Relaxed surfaces of Ca2V3O8 (C2/m)

Miller indices refer to the conventional cell with roughly a = 11.2 Å, b = 6.2 Å, c = 4.9 Å, beta = 111.1°. A slab's termination, or an adsorbate's site, needn't be the most stable one. Unless it was free, the lattice is the bulk crystal's, which may come from another functional.

A (100) slab with H added as an adsorbate (4 Ca, 1 H, 16 O and 6 V atoms, net moment 7 μB), relaxed in r2SCAN+U with the first 8 atoms held:
27
Lattice="4.8718 0 0 0 6.1894 0 0 0 24.8631" pbc="T T F"
Ca 2.744 6.179 6.714
O 4.802 6.183 7.413
O 1.94 1.759 7.548
O 1.934 4.408 7.537
O 4.392 3.085 7.572
V 2.911 3.088 8.544
V 0.462 1.453 8.582
V 0.465 4.721 8.582
O 1.337 3.093 9.626
O 3.837 4.486 9.627
O 1.103 6.178 9.611
O 3.85 1.703 9.651
Ca 2.958 6.184 10.947
Ca 4.761 3.106 11.42
O 3.895 4.826 12.649
O 3.863 1.414 12.707
O 1.511 0.094 12.82
O 1.532 3.034 12.973
V 2.461 1.649 13.761
V 4.78 6.075 13.789
V 2.398 4.584 13.859
O 3.32 0.067 14.813
O 2.926 3.069 14.984
O 0.854 4.933 14.964
O 0.965 1.185 15.102
H 1.294 0.387 15.553
Ca 0.12 3.089 15.593

A (100) slab with H added as an adsorbate (4 Ca, 1 H, 16 O and 6 V atoms, net moment 7 μB), relaxed in r2SCAN+U with the first 8 atoms held:
27
Lattice="4.8718 0 0 0 6.1894 0 0 0 24.8631" pbc="T T F"
Ca 2.744 6.179 6.714
O 4.802 6.183 7.413
O 1.94 1.759 7.548
O 1.934 4.408 7.537
O 4.392 3.085 7.572
V 2.911 3.088 8.544
V 0.462 1.453 8.582
V 0.465 4.721 8.582
O 3.84 1.69 9.649
O 1.327 3.091 9.619
O 3.829 4.497 9.632
O 1.121 6.176 9.603
Ca 2.978 6.188 11.006
Ca 4.676 3.111 11.361
O 1.395 0.098 12.731
O 3.766 1.545 12.846
O 3.865 4.74 12.8
O 1.469 3.101 12.89
V 2.128 1.543 13.77
V 2.155 4.694 13.824
V 4.64 6.173 13.944
Ca 4.643 3.118 14.557
O 3.111 0.048 14.778
O 0.787 1.28 14.925
O 0.709 4.965 14.964
O 2.592 3.099 15.158
H 2.187 3.068 16.026

A (100) slab with H added as an adsorbate (4 Ca, 1 H, 16 O and 6 V atoms, net moment 7 μB), relaxed in r2SCAN+U with the first 8 atoms held:
27
Lattice="4.8718 0 0 0 6.1894 0 0 0 24.8631" pbc="T T F"
Ca 2.744 6.179 6.714
O 4.802 6.183 7.413
O 1.94 1.759 7.548
O 1.934 4.408 7.537
O 4.392 3.085 7.572
V 2.911 3.088 8.544
V 0.462 1.453 8.582
V 0.465 4.721 8.582
O 3.833 1.683 9.638
O 1.328 3.09 9.618
O 3.835 4.492 9.641
O 1.119 6.18 9.603
Ca 2.976 6.185 11.007
Ca 4.677 3.071 11.363
O 1.391 6.091 12.733
O 3.858 1.448 12.798
O 3.765 4.642 12.846
O 1.468 3.088 12.892
V 2.156 1.497 13.827
V 2.131 4.648 13.774
V 4.644 0.014 13.942
Ca 4.647 3.072 14.556
O 3.115 6.15 14.78
O 0.788 4.911 14.926
O 0.714 1.229 14.968
O 2.597 3.091 15.157
H 2.192 3.108 16.026

A (100) slab with H added as an adsorbate (4 Ca, 1 H, 16 O and 6 V atoms, net moment 7 μB), relaxed in r2SCAN+U with the first 8 atoms held:
27
Lattice="4.8718 0 0 0 6.1894 0 0 0 24.8631" pbc="T T F"
Ca 2.744 6.179 6.714
O 4.802 6.183 7.413
O 1.94 1.759 7.548
O 1.934 4.408 7.537
O 4.392 3.085 7.572
V 2.911 3.088 8.544
V 0.462 1.453 8.582
V 0.465 4.721 8.582
O 1.328 3.093 9.621
O 3.836 4.483 9.63
O 1.108 6.177 9.608
O 3.85 1.706 9.652
Ca 2.999 6.182 10.933
Ca 4.703 3.13 11.427
O 1.464 0.084 12.717
O 3.908 4.854 12.712
O 3.818 1.451 12.754
O 1.671 3.117 12.779
V 2.218 1.573 13.624
V 2.255 4.659 13.778
V 4.674 6.183 13.867
O 3.191 0.055 14.797
O 0.863 1.346 14.859
O 0.762 4.934 14.888
O 2.805 3.01 15.354
H 2.524 2.165 15.739
Ca 0.128 3.139 15.697

A (100) slab with H added as an adsorbate (4 Ca, 1 H, 16 O and 6 V atoms, net moment 7 μB), relaxed in r2SCAN+U with the first 8 atoms held:
27
Lattice="4.8718 0 0 0 6.1894 0 0 0 24.8631" pbc="T T F"
Ca 2.744 6.179 6.714
O 4.802 6.183 7.413
O 1.94 1.759 7.548
O 1.934 4.408 7.537
O 4.392 3.085 7.572
V 2.911 3.088 8.544
V 0.462 1.453 8.582
V 0.465 4.721 8.582
O 3.844 1.698 9.637
O 1.334 3.088 9.621
O 3.842 4.48 9.641
O 1.102 6.178 9.614
Ca 2.964 6.186 10.948
Ca 4.762 3.085 11.421
O 3.955 1.349 12.657
O 3.866 4.776 12.728
O 1.551 0.007 12.839
O 1.627 3.123 12.886
V 2.488 1.57 13.817
V 2.358 4.51 13.83
V 4.761 6.136 13.753
O 0.947 4.919 14.939
O 3.363 6.15 14.855
O 2.918 3.074 15.002
O 0.903 1.201 15.089
H 1.235 0.417 15.561
Ca 0.104 3.128 15.615

A (100) slab with H added as an adsorbate (4 Ca, 1 H, 16 O and 6 V atoms, net moment 7 μB), relaxed in r2SCAN+U with the first 8 atoms held:
27
Lattice="4.8718 0 0 0 6.1894 0 0 0 24.8631" pbc="T T F"
Ca 2.744 6.179 6.714
O 4.802 6.183 7.413
O 1.94 1.759 7.548
O 1.934 4.408 7.537
O 4.392 3.085 7.572
V 2.911 3.088 8.544
V 0.462 1.453 8.582
V 0.465 4.721 8.582
O 1.327 3.089 9.618
O 3.839 4.48 9.637
O 1.109 6.179 9.606
O 3.846 1.703 9.651
Ca 2.999 6.186 10.943
Ca 4.7 3.091 11.418
O 1.571 0.015 12.7
O 3.854 4.792 12.74
O 3.892 1.4 12.794
O 1.64 3.066 12.77
V 2.321 1.619 13.747
V 0.038 0.018 13.767
V 2.364 4.513 13.753
O 0.936 4.887 14.839
O 2.891 3.096 14.928
O 3.236 6.126 14.885
O 1 1.268 14.952
Ca 0.088 3.086 15.518
H 2.739 0.047 15.696

A (100) slab (4 Ca, 16 O and 6 V atoms, net moment 6 μB), relaxed in r2SCAN+U with the first 8 atoms held:
26
Lattice="4.8718 0 0 0 6.1894 0 0 0 24.8631" pbc="T T F"
Ca 2.744 6.179 6.714
O 4.802 6.183 7.413
O 1.94 1.759 7.548
O 1.934 4.408 7.537
O 4.392 3.085 7.572
V 2.911 3.088 8.544
V 0.462 1.453 8.582
V 0.465 4.721 8.582
O 3.848 1.703 9.649
O 1.329 3.089 9.617
O 3.843 4.478 9.642
O 1.107 6.179 9.607
Ca 2.977 6.185 10.941
Ca 4.744 3.091 11.425
O 3.873 1.384 12.718
O 3.879 4.799 12.726
O 1.52 6.187 12.75
O 1.743 3.098 12.758
V 2.388 1.635 13.784
V 2.383 4.556 13.781
V 4.809 6.189 13.826
O 3.328 0.005 14.795
O 0.908 1.329 14.818
O 0.915 4.869 14.828
O 2.918 3.094 14.952
Ca 0.104 3.099 15.653
